Relaxed point defects in Ta2Ni3Pd3 (P4mm)

Each is one defect in a periodic cell, named by the atoms that it adds and removes. Nearby atoms may have rearranged, and its site needn't be the most stable one. Unless it was free, the lattice is the bulk crystal's, which may come from another functional.

One Ni vacancy (Ni23Pd24Ta16), relaxed in r2SCAN:
63
Lattice="-7.5574 -7.5574 0 0 7.5574 7.6492 -15.1149 15.1149 15.2983" pbc="T T T"
Ni -7.524 -5.668 1.765
Ni -5.668 -3.812 1.765
Ni -3.777 -1.895 1.765
Ni -1.883 -0.002 1.765
Pd -7.558 -3.778 3.591
Ta -5.668 -1.894 3.624
Pd -3.776 -0.003 3.578
Ta -1.885 1.889 3.624
Pd -11.338 -1.89 5.695
Pd -7.556 -1.888 5.695
Pd -9.446 0.001 5.695
Pd -5.668 0.005 5.69
Pd -7.552 1.889 5.69
Pd -3.784 1.889 5.69
Pd -5.668 3.774 5.69
Pd -1.89 3.777 5.695
Ni -13.226 1.889 7.709
Ni -9.422 1.889 7.714
Ta -11.334 3.781 7.668
Ta -7.548 3.769 7.663
Ni -5.668 5.643 7.714
Ni -9.447 5.668 7.705
Ta -7.56 7.555 7.668
Ta -3.776 7.555 7.668
Ni -15.117 1.889 9.414
Ni -11.334 1.889 9.414
Ni -13.226 3.781 9.414
Ni -9.441 3.781 9.414
Ni -11.334 5.674 9.414
Ni -7.559 5.662 9.414
Ni -9.453 7.556 9.414
Ni -5.668 7.555 9.414
Pd -15.118 3.781 11.228
Pd -11.334 3.781 11.228
Pd -11.335 7.557 11.24
Pd -7.56 7.555 11.228
Ta -13.226 5.672 11.274
Ta -9.447 5.668 11.284
Ta -9.451 9.447 11.274
Ta -5.668 9.447 11.298
Pd -18.895 5.669 13.344
Pd -15.113 5.667 13.344
Pd -17.005 7.559 13.344
Pd -9.446 11.335 13.344
Pd -13.226 7.555 13.35
Pd -15.117 9.447 13.35
Pd -11.334 9.447 13.35
Pd -13.226 11.338 13.35
Ta -18.903 11.327 15.313
Ta -15.117 11.339 15.317
Ta -15.106 15.124 15.313
Ta -11.345 15.124 15.313
Ni -17.029 9.447 15.363
Ni -17.004 13.226 15.354
Ni -13.226 13.251 15.363
Ni -18.927 9.447 17.063
Ni -17.01 11.338 17.063
Ni -15.117 13.231 17.063
Ni -13.226 15.148 17.063
Pd -18.893 11.337 18.889
Ta -17.004 13.226 18.933
Pd -15.116 15.114 18.889
Ta -13.226 17.004 18.936
